Relaxed structures: Ge0.875Sn0.125/Si0.71875Ge0.1875Sn0.09375 on Ge(001)

Each layer is strained to the substrate's lattice, and an alloy is one quasirandom cell.

A superlattice of the two layers (Ge52Si35Sn9), relaxed in r2SCAN:
96
Lattice="7.9903 0 0 0 7.9903 0 0 0 34.0876" pbc="T T T"
Ge 4.011 3.97 0.73
Ge 7.983 4.008 0.678
Ge 0.017 7.957 0.692
Ge 3.993 0.006 0.797
Ge 1.981 4.004 2.102
Ge 6.017 3.995 2.164
Ge 1.972 7.966 2.177
Ge 6.031 7.968 2.171
Ge 1.906 2.022 3.495
Ge 6.093 1.987 3.569
Ge 2.006 5.952 3.594
Ge 5.993 5.981 3.632
Ge 0.048 2.015 5.041
Sn 3.957 2.006 5.038
Ge 0.025 5.963 5.028
Ge 3.977 5.958 5.08
Ge 0.101 7.973 6.415
Ge 0.024 4.003 6.504
Ge 3.873 7.906 6.535
Ge 3.981 4.051 6.622
Sn 6.02 0.047 7.944
Ge 1.962 4.024 8.029
Ge 6.036 3.966 7.95
Ge 1.948 7.947 8.024
Ge 1.91 1.995 9.41
Ge 6.093 2.098 9.484
Ge 1.966 5.982 9.534
Sn 5.995 5.912 9.625
Ge 0.025 2.02 10.987
Sn 3.981 2.032 10.971
Ge 0.1 5.978 11.089
Ge 3.871 5.959 11.084
Ge 0.016 0.005 12.45
Ge 0.045 3.996 12.49
Ge 3.976 7.928 12.492
Ge 3.944 4.057 12.595
Ge 6.022 4.03 13.922
Ge 1.997 7.982 13.906
Ge 5.989 7.955 13.882
Ge 1.959 4.007 14.012
Ge 1.937 1.961 15.326
Ge 6.039 1.98 15.276
Ge 1.993 6.034 15.412
Ge 5.986 6.012 15.399
Ge 7.976 1.879 16.745
Ge 7.984 6.116 16.801
Sn 3.995 2.006 16.88
Ge 3.989 6.001 16.89
Si 7.967 0.017 18.251
Sn 0.026 3.982 18.259
Si 4.01 7.91 18.346
Si 3.963 4.09 18.371
Si 6.007 0.018 19.614
Ge 1.976 7.985 19.682
Si 2.084 4.015 19.786
Ge 5.903 3.991 19.755
Si 5.972 1.934 21.029
Si 2.019 2.012 21.083
Si 1.985 5.992 21.099
Ge 6.015 6.074 21.055
Si 4.023 1.962 22.402
Si 7.963 1.983 22.372
Si 0.006 6.017 22.441
Si 3.996 6.037 22.377
Si 4.113 4.024 23.641
Si 7.867 3.986 23.684
Si 3.997 7.97 23.743
Si 0.002 0.021 23.782
Si 2.037 0.011 25.081
Sn 2.011 3.996 25.107
Si 5.971 4.024 25.101
Si 5.958 7.984 25.091
Si 5.881 1.997 26.377
Si 2.123 1.86 26.487
Si 5.995 6.022 26.483
Ge 1.985 6.14 26.59
Sn 7.971 1.872 27.829
Ge 4.026 1.971 27.929
Si 7.935 6.133 27.873
Ge 4.043 6.013 27.963
Si 3.98 3.982 29.322
Si 4.054 0.004 29.35
Sn 0.037 4.097 29.38
Si 7.935 7.89 29.413
Si 5.975 0.002 30.74
Ge 2.022 7.962 30.708
Si 2.145 4 30.811
Ge 5.869 3.965 30.794
Si 5.98 1.945 32.119
Si 2.026 1.991 32.101
Si 2.062 5.978 32.129
Ge 5.943 6.022 32.136
Si 0.009 1.988 33.414
Si 0.029 5.982 33.39
Si 4.001 1.956 33.457
Si 3.978 6.012 33.525
